Relaxed structures from a DFT study of P substituting for Al at the coincidence interface of Al-terminated θ-CuAl2(001) with TiN(001)

They can include metastable forms and reference structures, such as a clean host or a free molecule. Learned potentials proposed many of the starting structures, and made any amorphous part.

A periodic cell (Al63Cu32P), relaxed in r2SCAN:
96
Lattice="12.0028 0 0 0 12.0028 0 0 0 9.5995" pbc="T T T"
Al 8.059 0.964 -0.001
Al 5.065 2.082 0.001
P 1.686 4.682 0.001
Al 5.082 8.073 0
Al 0.983 9.994 0
Al 3.98 11.063 0
Cu 0.005 0.013 1.195
Cu 6.011 0.024 1.2
Cu 2.989 3.004 1.2
Cu 9.023 2.999 1.197
Cu 0.012 5.985 1.202
Cu 6.036 6.025 1.205
Cu 3.034 9.028 1.209
Cu 9.032 9.007 1.2
Al 9.955 0.943 2.405
Al 3.973 0.976 2.409
Al 0.952 2.036 2.421
Al 6.955 2.065 2.398
Al 11.047 3.939 2.422
Al 5.051 3.977 2.415
Al 8.076 5.05 2.402
Al 3.989 6.981 2.44
Al 9.983 6.965 2.404
Al 0.986 8.05 2.421
Al 6.985 8.065 2.4
Al 5.074 9.979 2.404
Al 11.076 9.952 2.399
Al 8.054 11.049 2.405
Al 2.056 11.07 2.403
Al 2.109 5.099 2.525
Cu 0.005 0 3.596
Cu 6.017 0.013 3.605
Cu 3.003 3.013 3.597
Cu 9.008 2.997 3.596
Cu 0.019 5.995 3.597
Cu 6.041 6.019 3.602
Cu 3.027 9.036 3.604
Cu 9.024 9.008 3.601
Al 2.051 0.965 4.797
Al 8.056 0.958 4.799
Al 11.056 2.048 4.8
Al 5.051 2.063 4.799
Al 0.944 3.936 4.798
Al 6.972 3.963 4.797
Al 9.973 5.039 4.797
Al 3.995 5.066 4.795
Al 2.068 6.995 4.798
Al 8.077 6.963 4.798
Al 11.076 8.046 4.799
Al 5.077 8.069 4.799
Al 0.97 9.963 4.798
Al 6.985 9.979 4.801
Al 9.971 11.047 4.798
Al 3.97 11.076 4.801
Cu 6.018 0.014 5.997
Cu 3.001 3.015 5.998
Cu 9.007 2.998 5.998
Cu 0.018 5.995 5.998
Cu 6.039 6.019 5.994
Cu 3.028 9.036 5.997
Cu 9.024 9.01 5.994
Cu 0.006 12 5.997
Al 2.106 5.103 7.073
Al 9.954 0.946 7.186
Al 3.969 0.973 7.188
Al 0.949 2.033 7.169
Al 6.958 2.064 7.199
Al 11.045 3.941 7.173
Al 5.053 3.976 7.177
Al 8.077 5.05 7.194
Al 3.985 6.981 7.161
Al 9.986 6.965 7.191
Al 0.986 8.047 7.177
Al 6.986 8.066 7.197
Al 11.076 9.949 7.195
Al 5.074 9.979 7.199
Al 8.056 11.047 7.195
Al 2.057 11.073 7.196
Cu 0.001 0.013 8.398
Cu 6.011 0.024 8.399
Cu 2.99 3.006 8.393
Cu 9.022 2.998 8.399
Cu 0.015 5.985 8.395
Cu 6.035 6.025 8.389
Cu 3.035 9.031 8.393
Cu 9.034 9.004 8.397
Al 2.067 0.936 9.593
Al 11.075 2.067 9.596
Al 6.996 3.97 9.598
Al 4.118 5.034 9.596
Al 9.949 5.063 9.595
Al 8.067 6.976 9.597
Al 2.042 7.114 9.598
Al 11.092 8.062 9.598
Al 6.981 9.974 9.597
Al 9.97 11.056 9.598

A periodic cell (Al47Cu24N32PTi32), relaxed in r2SCAN with the first 28 atoms held:
136
Lattice="6.0007 6.0007 0 -6.0007 6.0007 0 0 0 23.5933" pbc="T T T"
N 0.002 0.001 19.098
Ti 1.493 1.511 19.114
N -2.999 3.001 19.098
N 0.002 3.002 19.076
N 3.002 3.002 19.098
Ti -4.49 4.511 19.114
Ti -1.49 4.492 19.114
Ti 1.511 4.511 19.114
N -2.999 6.002 19.076
N 0.002 6.002 19.098
N 3.002 6.002 19.076
Ti -1.508 7.493 19.114
Ti 1.493 7.511 19.114
Ti 4.493 7.493 19.114
N 0.002 9.002 19.076
Ti -1.49 10.494 19.114
Cu 0.002 0.001 21.013
Cu -2.999 3.001 21.013
Cu 3.002 3.002 21.013
Cu 0.002 6.002 21.013
Al 0.997 2.007 22.212
Al -0.994 3.996 22.212
Al -3.994 5.007 22.212
Al 2.007 5.007 22.212
Al -2.004 6.997 22.212
Al 3.997 6.997 22.212
Al 0.997 8.007 22.212
Al -0.994 9.998 22.212
Al -0.963 2.043 1.031
Al 0.957 3.968 1.029
Al -2.045 5.045 1.026
Al 3.952 5.049 1.025
Al -3.961 6.965 1.03
Al 2.041 6.965 1.027
Al -0.961 8.042 1.034
Al 0.956 9.967 1.033
Cu -0.005 0.006 2.251
Cu -3.007 3.008 2.25
Cu 2.996 3.007 2.251
Cu -0.006 6.005 2.251
Al 0.954 2.044 3.431
Al -0.98 3.98 3.441
Al -3.974 5.043 3.445
Al 2.038 5.051 3.436
Al -2.042 6.976 3.443
Al 3.949 6.967 3.436
Al 0.952 8.048 3.433
Al -0.985 9.989 3.447
Cu 2.985 3.014 4.663
Cu -0.004 6.017 4.665
Cu 5.984 6.014 4.663
Cu 2.984 9.005 4.664
Al -0.966 2.066 5.829
Al 0.933 3.965 5.831
Al 2.045 6.958 5.849
Al 3.963 5.035 5.89
Al -2.067 5.066 5.851
Al -3.989 6.988 5.87
Al -0.981 8.066 5.859
Al 0.935 9.983 5.857
Cu -3.03 3.031 7.091
Cu 2.977 3.038 7.1
Cu -0.032 6.03 7.091
Cu 5.963 6.025 7.099
Al 0.907 2.091 8.213
Al -0.972 3.972 8.222
Al 1.94 5.033 8.199
Al -3.987 5.095 8.207
Al -2.097 6.986 8.208
Al 3.959 7.055 8.192
Al 0.895 8.102 8.157
Al -0.955 9.956 8.309
Cu -3.039 3.039 9.588
Cu 2.99 3.056 9.624
Cu -0.045 6.031 9.589
Cu 5.94 6.008 9.624
P 3.597 5.404 10.016
Al -1.137 1.947 10.654
Al 1.048 4.132 10.655
Al -1.753 4.746 10.769
Al -4.35 7.345 10.779
Al -1.459 7.605 10.807
Al 1.31 7.683 10.778
Al 1.389 10.453 10.807
N -1.492 1.505 12.628
N 1.491 4.488 12.627
N -1.52 4.516 12.736
N -4.498 7.493 12.746
N 1.513 7.483 12.696
Ti 3.025 3.074 12.831
Ti 3.067 5.931 12.764
Ti 0.035 5.985 12.819
Ti 5.922 5.972 12.831
N -1.505 7.508 12.764
Ti 3.012 8.96 12.818
N -1.496 10.493 12.799
N 1.489 10.501 12.764
Ti 0.02 2.975 12.882
Ti -3.029 6.024 12.873
Ti -0.068 9.065 12.856
Ti -1.505 1.517 14.838
Ti 1.48 4.503 14.839
N 2.998 6 14.844
Ti 1.497 7.5 14.838
N -0.001 0.002 14.885
N -0.002 3.001 14.912
N 2.997 3 14.885
Ti -1.515 4.513 14.855
N -3.001 5.999 14.911
N 0 5.999 14.879
Ti -4.49 7.489 14.874
Ti -1.494 7.491 14.865
N 0.006 8.992 14.895
N 2.999 8.999 14.879
Ti -1.501 10.498 14.923
Ti 1.507 10.492 14.865
N 1.498 1.503 17.036
Ti 0.004 2.997 16.994
Ti 2.996 3.009 17.003
N -4.498 4.5 17.036
N -1.498 4.498 17.032
N 1.505 4.504 17.025
Ti -3.003 6.003 17.002
Ti 0.014 5.997 16.997
Ti 3.007 5.995 16.99
Ti 5.992 6.006 17.003
N -1.499 7.499 17.036
N 1.501 7.5 17.023
N 4.497 7.497 17.026
Ti 0 9.002 17.002
Ti 3.004 8.987 16.997
N -1.499 10.5 17.049
Cu 0 0.003 23.433
Cu -3.002 3.005 23.431
Cu 3 3.002 23.433
Cu -0.001 6.005 23.43

A periodic cell (Al47Cu24N32PTi32), relaxed in r2SCAN with the first 28 atoms held:
136
Lattice="6.0007 6.0007 0 -6.0007 6.0007 0 0 0 23.5933" pbc="T T T"
N 0.002 0.001 19.098
Ti 1.493 1.511 19.114
N -2.999 3.001 19.098
N 0.002 3.002 19.076
N 3.002 3.002 19.098
Ti -4.49 4.511 19.114
Ti -1.49 4.492 19.114
Ti 1.511 4.511 19.114
N -2.999 6.002 19.076
N 0.002 6.002 19.098
N 3.002 6.002 19.076
Ti -1.508 7.493 19.114
Ti 1.493 7.511 19.114
Ti 4.493 7.493 19.114
N 0.002 9.002 19.076
Ti -1.49 10.494 19.114
Cu 0.002 0.001 21.013
Cu -2.999 3.001 21.013
Cu 3.002 3.002 21.013
Cu 0.002 6.002 21.013
Al 0.997 2.007 22.212
Al -0.994 3.996 22.212
Al -3.994 5.007 22.212
Al 2.007 5.007 22.212
Al -2.004 6.997 22.212
Al 3.997 6.997 22.212
Al 0.997 8.007 22.212
Al -0.994 9.998 22.212
Al -0.967 2.058 1.016
Al 0.94 3.969 1.016
Al -2.054 5.054 1.021
Al 3.947 5.055 1.003
Al -3.969 6.976 1.017
Al 2.028 6.978 1.029
Al -0.961 8.057 1.012
Al 0.942 9.966 1.014
Cu -0.018 0.019 2.218
Cu -3.018 3.025 2.246
Cu 2.982 3.02 2.219
Cu -0.022 6.018 2.245
Al 0.929 2.07 3.389
Al -3.995 5.054 3.419
Al 1.996 5.06 3.407
Al -2.058 6.991 3.413
Al 3.941 7.006 3.405
Al 0.935 8.064 3.433
Al -0.971 9.977 3.395
Al -0.998 4 3.453
Cu -0.028 0.036 4.613
Cu 2.968 3.028 4.612
Cu -0.036 6.044 4.665
Cu 2.957 9.035 4.665
Al 3.86 5.14 5.671
Al -1.003 2.084 5.838
Al 0.918 4.004 5.837
Al -3.991 6.99 5.794
Al -0.982 8.095 5.832
Al 0.904 9.988 5.83
Al -2.058 5.052 5.866
Al 1.979 7.021 5.877
Cu -0.029 0.051 7.024
Cu 2.948 3.025 7.025
Cu -0.016 6.071 7.112
Cu 2.929 9.015 7.112
Al -1.198 10.198 7.992
Al 0.929 2.067 8.136
Al -3.953 5.107 8.099
Al -2.113 6.948 8.099
Al -0.954 3.954 8.175
Al 2.038 5.074 8.189
Al 3.926 6.963 8.189
Al 0.911 8.089 8.365
Cu -2.956 2.999 9.597
Cu -0.002 5.953 9.597
Cu -2.983 8.981 9.553
Cu 0.014 11.98 9.554
P -0.449 9.454 10.048
Al 1.868 7.129 10.708
Al -1.369 1.565 10.789
Al 1.43 4.361 10.79
Al -1.465 4.461 10.828
Al -4.307 4.654 10.761
Al -1.656 7.305 10.76
Al -4.48 7.476 10.798
N -1.492 7.506 12.694
N 1.498 7.499 12.659
N 1.491 10.489 12.695
N -1.494 4.49 12.771
N 1.512 4.484 12.752
Ti 3.076 5.922 12.847
Ti 0.036 6.03 12.823
N -4.499 7.495 12.767
N 4.513 7.485 12.751
Ti 2.967 8.96 12.825
Ti -0.056 9.053 12.826
N -1.498 10.497 12.798
Ti 0.023 2.973 12.864
Ti -3.02 6.018 12.872
Ti -2.94 9.044 12.862
Ti -0.048 11.939 12.863
Ti 1.505 7.493 14.84
Ti -1.503 1.514 14.869
N 0.002 2.997 14.907
Ti -4.469 4.494 14.857
Ti -1.496 4.495 14.864
Ti 1.484 4.502 14.87
N -5.995 5.996 14.898
N -2.995 5.994 14.91
N 0.006 5.996 14.886
N 2.997 6.001 14.89
Ti -4.5 7.5 14.885
Ti -1.496 7.469 14.857
N -2.997 8.995 14.898
N 0.006 8.993 14.866
N 3.004 8.995 14.886
Ti -1.496 10.492 14.931
N 1.5 1.501 17.041
Ti 0.007 2.995 17.005
N -4.497 4.499 17.032
N -1.497 4.498 17.035
N 1.504 4.503 17.038
Ti -3.001 6.002 16.998
Ti 0.006 6.009 17.005
Ti 3.005 5.997 17.003
N -1.498 7.499 17.031
N 1.5 7.503 17.024
N 4.498 7.498 17.038
Ti -2.991 9 17.006
Ti -0.002 9.005 16.993
Ti 2.992 8.995 17.003
Ti 0.002 11.993 17.006
N -1.498 10.5 17.056
Cu -0.004 0.009 23.417
Cu -3.005 3.007 23.428
Cu 2.994 3.008 23.416
Cu -0.004 6.007 23.428

A slab (Al47Cu24N32PTi32), relaxed in r2SCAN with the first 28 atoms held:
136
Lattice="6.0007 6.0007 0 -6.0007 6.0007 0 0 0 34.26" pbc="T T F"
N 0.001 3.001 12.831
N -2.999 6.002 12.831
N 3.002 6.001 12.831
N 0.001 9.002 12.831
N 0.001 0.001 12.852
Ti 1.492 1.51 12.868
N -2.999 3.001 12.852
N 3.002 3.001 12.852
Ti -4.491 4.51 12.868
Ti -1.49 4.492 12.868
Ti 1.51 4.51 12.868
N 0.001 6.001 12.852
Ti -1.508 7.493 12.868
Ti 1.492 7.511 12.868
Ti 4.493 7.492 12.868
Ti -1.49 10.493 12.868
Cu 0.001 0.001 14.768
Cu -2.999 3.001 14.768
Cu 3.002 3.001 14.768
Cu 0.001 6.001 14.768
Al 0.996 2.006 15.966
Al -0.994 3.996 15.966
Al -3.994 5.006 15.966
Al 2.007 5.006 15.966
Al -2.004 6.997 15.966
Al 3.997 6.996 15.966
Al 0.996 8.007 15.966
Al -0.994 9.997 15.966
N -1.499 1.501 6.492
N 1.501 1.501 6.493
N -4.5 4.501 6.492
N -1.499 4.501 6.493
N 1.501 4.501 6.492
N 4.502 4.501 6.493
N -1.499 7.502 6.492
N 1.501 7.502 6.493
Ti 0.001 0.001 6.655
Ti -3 3.001 6.655
Ti 0.001 3.001 6.654
Ti 3.001 3.001 6.655
Ti -2.999 6.001 6.653
Ti 0.001 6.002 6.655
Ti 3.001 6.001 6.653
Ti 0.001 9.002 6.653
N 0.001 0.001 8.643
N -2.999 3.001 8.643
N 0.001 3.001 8.63
N 3.001 3.001 8.643
N -2.999 6.001 8.63
N 0.001 6.001 8.643
N 3.001 6.001 8.63
N 0.001 9.002 8.63
Ti -1.5 1.5 8.662
Ti 1.501 1.501 8.661
Ti -4.499 4.502 8.661
Ti -1.499 4.501 8.661
Ti 1.501 4.502 8.662
Ti -1.5 7.501 8.662
Ti 1.501 7.502 8.661
Ti -1.499 10.501 8.661
Ti 0.001 3.001 10.745
Ti -2.999 6.002 10.745
Ti 3.001 6.001 10.745
Ti 0.001 9.002 10.745
Ti 0.001 0.001 10.752
N 1.5 1.502 10.802
Ti -2.999 3.001 10.752
Ti 3.001 3.001 10.752
N -4.498 4.503 10.802
N -1.498 4.5 10.802
N 1.503 4.503 10.802
Ti 0.001 6.002 10.752
N -1.501 7.5 10.802
N 1.5 7.503 10.802
N 4.5 7.5 10.802
N -1.498 10.5 10.802
Cu -2.998 3 17.172
Cu -5.998 6 17.176
Cu 0.001 6.001 17.173
Cu -2.999 8.999 17.175
Al 2.05 6.955 18.348
Al -0.953 2.043 18.354
Al 0.957 3.958 18.353
Al -2.042 5.042 18.353
Al 3.956 5.043 18.353
Al -3.948 6.95 18.354
Al -0.95 8.044 18.354
Al 0.956 9.955 18.353
Cu -5.995 6.001 19.572
Cu 0.006 6 19.57
Cu -2.998 8.997 19.571
Cu 3.002 8.997 19.569
Al 0.966 2.034 20.749
Al -0.956 3.958 20.74
Al -3.956 5.036 20.743
Al 2.053 5.04 20.737
Al -2.036 6.959 20.743
Al 3.961 6.953 20.738
Al 0.958 8.044 20.743
Al -0.962 9.965 20.742
Cu 0.009 5.996 21.955
Cu -2.993 8.997 21.959
Cu 3.005 8.994 21.955
Cu 0.002 11.994 21.959
Al -0.944 2.039 23.109
Al 0.965 3.945 23.11
Al -2.049 5.051 23.129
Al 2.057 6.947 23.128
Al -0.952 8.037 23.14
Al 0.968 9.955 23.142
Al 3.974 5.028 23.168
Al -3.961 6.962 23.153
Cu -0.008 5.992 24.348
Cu -2.989 3.011 24.351
Cu -2.989 9.002 24.368
Cu 0.004 11.996 24.368
Al 0.95 2.05 25.51
Al -0.949 3.953 25.519
Al 2.013 5.019 25.476
Al -3.968 5.054 25.535
Al -2.053 6.972 25.534
Al 3.985 6.992 25.476
Al 0.967 8.032 25.48
Al -0.912 9.919 25.519
Cu -2.975 2.986 26.826
Cu 0.018 5.978 26.822
Cu 3.04 3.063 26.879
Cu 5.942 5.961 26.882
P 3.743 5.26 27.395
Al 0.892 3.903 27.748
Al -2.131 5.136 27.728
Al -0.899 2.108 27.751
Al -3.979 6.984 27.804
Al 2.027 6.978 27.75
Al -0.878 8.03 27.773
Al 0.963 9.87 27.769

A slab (Al47Cu24N32PTi32), relaxed in r2SCAN with the first 28 atoms held:
136
Lattice="6.0007 6.0007 0 -6.0007 6.0007 0 0 0 34.26" pbc="T T F"
N 0.001 3.001 12.831
N -2.999 6.002 12.831
N 3.002 6.001 12.831
N 0.001 9.002 12.831
N 0.001 0.001 12.852
Ti 1.492 1.51 12.868
N -2.999 3.001 12.852
N 3.002 3.001 12.852
Ti -4.491 4.51 12.868
Ti -1.49 4.492 12.868
Ti 1.51 4.51 12.868
N 0.001 6.001 12.852
Ti -1.508 7.493 12.868
Ti 1.492 7.511 12.868
Ti 4.493 7.492 12.868
Ti -1.49 10.493 12.868
Cu 0.001 0.001 14.768
Cu -2.999 3.001 14.768
Cu 3.002 3.001 14.768
Cu 0.001 6.001 14.768
Al 0.996 2.006 15.966
Al -0.994 3.996 15.966
Al -3.994 5.006 15.966
Al 2.007 5.006 15.966
Al -2.004 6.997 15.966
Al 3.997 6.996 15.966
Al 0.996 8.007 15.966
Al -0.994 9.997 15.966
N -1.499 1.501 6.492
N 1.501 1.501 6.493
N -4.499 4.501 6.492
N -1.499 4.501 6.493
N 1.501 4.501 6.492
N 4.502 4.501 6.494
N -1.499 7.502 6.492
N 1.501 7.502 6.493
Ti 0.002 0.001 6.655
Ti -2.999 3.001 6.655
Ti 0.001 3.001 6.654
Ti 3.002 3.001 6.655
Ti -2.999 6.001 6.654
Ti 0.001 6.002 6.655
Ti 3.002 6.001 6.654
Ti 0.001 9.002 6.653
N 0.001 0.001 8.643
N -2.999 3.001 8.643
N 0.001 3.001 8.631
N 3.002 3.001 8.643
N -2.999 6.001 8.631
N 0.001 6.002 8.643
N 3.002 6.001 8.63
N 0.001 9.002 8.63
Ti -1.5 1.5 8.662
Ti 1.502 1.502 8.662
Ti -4.499 4.502 8.662
Ti -1.498 4.5 8.661
Ti 1.502 4.502 8.662
Ti 4.502 4.5 8.662
Ti -1.499 7.501 8.661
Ti 1.501 7.502 8.661
Ti 0.001 3.001 10.745
Ti -2.999 6.001 10.745
Ti 3.002 6.002 10.745
Ti 0.002 9.002 10.745
Ti 0.001 0 10.751
N -1.5 1.499 10.803
N 1.5 1.503 10.803
Ti -3 3.001 10.752
Ti 3.002 3.001 10.752
N -4.498 4.503 10.803
N -1.497 4.5 10.802
N 1.503 4.503 10.803
Ti 0.001 6.002 10.752
N -1.501 7.5 10.803
N 1.5 7.503 10.802
N -1.497 10.5 10.802
Cu -2.998 3.002 17.165
Cu -5.999 5.999 17.169
Cu -0.001 6.002 17.173
Cu -2.997 9 17.183
Al -0.945 2.041 18.343
Al 2.054 6.948 18.342
Al 0.954 9.955 18.346
Al 0.961 3.953 18.359
Al -2.039 5.042 18.355
Al 3.962 5.034 18.365
Al -3.951 6.955 18.35
Al -0.948 8.048 18.363
Cu 3.003 8.99 19.549
Cu -5.988 5.994 19.567
Cu 0.011 6.002 19.568
Cu -2.991 8.987 19.596
Al -0.934 3.948 20.717
Al -3.939 5.036 20.717
Al 2.052 5.023 20.746
Al 3.966 6.939 20.708
Al 0.958 8.038 20.736
Al 0.968 2.04 20.754
Al -2.017 6.956 20.763
Al -0.957 9.952 20.764
Cu 3.007 8.986 21.916
Cu -5.977 5.988 21.952
Cu 0.022 6.002 21.965
Cu -2.988 8.976 22.013
Al -0.917 2.051 23.044
Al 1.002 3.973 23.122
Al -1.956 4.989 23.142
Al -3.896 6.903 23.125
Al 2.082 6.915 23.117
Al 0.968 9.914 23.122
Al 3.991 4.991 23.18
Al -0.973 7.985 23.211
Cu -2.927 2.953 24.293
Cu -5.943 5.994 24.33
Cu 0.074 5.941 24.411
Cu -3.038 8.922 24.48
Al -3.81 5.011 25.427
P 0.91 1.985 25.54
Al -0.818 3.818 25.474
Al 3.984 6.93 25.468
Al 1.048 8.013 25.49
Al -0.86 9.91 25.521
Al 2.129 5.032 25.607
Al -1.897 6.927 25.64
Cu -2.882 2.979 26.738
Cu -5.904 6.016 26.742
Cu 0.103 5.875 26.931
Cu -2.803 9.024 26.975
Al -3.891 6.973 27.712
Al 0.922 3.657 27.778
Al -2.044 5.027 27.759
Al 4.05 5.157 27.761
Al 2.152 6.972 27.78
Al -0.599 8.153 27.755
Al 1.193 10.079 27.79
Al -1.077 1.847 27.942

A slab (Al47Cu24N32PTi32), relaxed in r2SCAN with the first 28 atoms held:
136
Lattice="6.0007 6.0007 0 -6.0007 6.0007 0 0 0 34.26" pbc="T T F"
N 0.001 3.001 12.831
N -2.999 6.002 12.831
N 3.002 6.001 12.831
N 0.001 9.002 12.831
N 0.001 0.001 12.852
Ti 1.492 1.51 12.868
N -2.999 3.001 12.852
N 3.002 3.001 12.852
Ti -4.491 4.51 12.868
Ti -1.49 4.492 12.868
Ti 1.51 4.51 12.868
N 0.001 6.001 12.852
Ti -1.508 7.493 12.868
Ti 1.492 7.511 12.868
Ti 4.493 7.492 12.868
Ti -1.49 10.493 12.868
Cu 0.001 0.001 14.768
Cu -2.999 3.001 14.768
Cu 3.002 3.001 14.768
Cu 0.001 6.001 14.768
Al 0.996 2.006 15.966
Al -0.994 3.996 15.966
Al -3.994 5.006 15.966
Al 2.007 5.006 15.966
Al -2.004 6.997 15.966
Al 3.997 6.996 15.966
Al 0.996 8.007 15.966
Al -0.994 9.997 15.966
P 4.5 4.501 4.93
N -1.499 1.515 6.521
N 1.501 1.501 6.475
N -4.485 4.502 6.52
N -1.5 4.502 6.494
N 1.487 4.501 6.52
N -1.5 7.488 6.521
N 1.501 7.502 6.471
Ti 0.056 0.056 6.591
Ti 2.944 2.948 6.591
Ti 2.944 6.058 6.591
Ti 0.059 8.945 6.591
Ti -2.983 3.018 6.66
Ti -0.022 3.022 6.658
N 4.501 4.502 6.67
Ti -2.978 5.981 6.658
Ti -0.016 5.985 6.66
N 0.002 0.002 8.626
N -3 3.001 8.644
N 0 3.002 8.633
N 3 3 8.625
Ti 4.502 4.501 8.644
N -2.999 6.001 8.633
N 0.001 6.002 8.644
N 2.999 6.004 8.615
N 0.003 9 8.615
Ti 1.501 1.502 8.68
Ti -1.499 4.501 8.678
Ti 1.54 4.497 8.656
Ti -1.505 7.541 8.657
Ti 1.501 7.503 8.68
Ti 4.506 7.462 8.657
Ti 1.462 10.508 8.656
Ti -0.011 3.013 10.744
Ti -2.987 5.989 10.744
Ti 0.012 0.012 10.761
N -1.501 1.501 10.803
N 1.5 1.503 10.805
Ti -2.989 3.011 10.753
Ti 2.99 2.99 10.761
N -4.496 4.503 10.803
N -1.498 4.5 10.807
N 1.502 4.503 10.804
Ti -0.009 5.992 10.752
Ti 2.983 6.02 10.752
N -1.501 7.499 10.804
N 1.5 7.503 10.805
Ti 0.019 8.983 10.752
N -1.497 10.5 10.78
Cu 0.001 0.001 17.173
Cu -2.999 3.001 17.176
Cu 3.002 3.002 17.173
Cu 0.002 6.001 17.177
Al -0.952 2.046 18.358
Al 0.955 3.955 18.358
Al -2.044 5.045 18.356
Al 3.962 5.04 18.356
Al -3.954 6.959 18.355
Al 2.043 6.961 18.36
Al -0.95 8.047 18.356
Al 0.954 9.957 18.357
Cu -2.998 3.003 19.568
Cu -5.998 6.002 19.567
Cu 0 6.001 19.569
Cu -2.997 9 19.568
Al 0.969 2.035 20.746
Al -0.954 3.959 20.748
Al -3.961 5.036 20.746
Al 2.037 5.037 20.744
Al -2.035 6.964 20.748
Al 3.966 6.965 20.742
Al -0.952 9.96 20.74
Al 0.965 8.038 20.759
Cu -2.993 3.003 21.956
Cu -5.996 5.999 21.953
Cu -0.001 5.998 21.958
Cu -2.994 9.002 21.955
Al -0.955 2.038 23.142
Al 0.968 3.962 23.146
Al 3.973 5.033 23.148
Al -2.033 5.036 23.167
Al -3.952 6.958 23.154
Al 2.048 6.957 23.154
Al -0.944 8.046 23.156
Al 0.959 9.948 23.153
Cu 0.007 11.99 24.349
Cu 0.021 5.998 24.361
Cu -2.984 8.999 24.351
Cu 3.008 8.987 24.358
Al 0.943 2.059 25.502
Al -0.954 3.958 25.533
Al -3.945 5.043 25.506
Al 2.08 5.039 25.488
Al 3.97 6.926 25.481
Al -2.037 6.952 25.507
Al 0.939 8.067 25.531
Al -1.01 10.014 25.622
Cu 0.018 0.032 26.791
Cu 2.968 2.987 26.794
Cu 0.025 6.027 26.831
Cu 2.979 8.991 26.825
Al 2.291 6.728 27.662
Al -0.938 2.074 27.773
Al 0.912 3.92 27.764
Al -2.06 5.071 27.784
Al -3.924 6.926 27.785
Al -0.942 8.103 27.764
Al 0.898 9.942 27.759
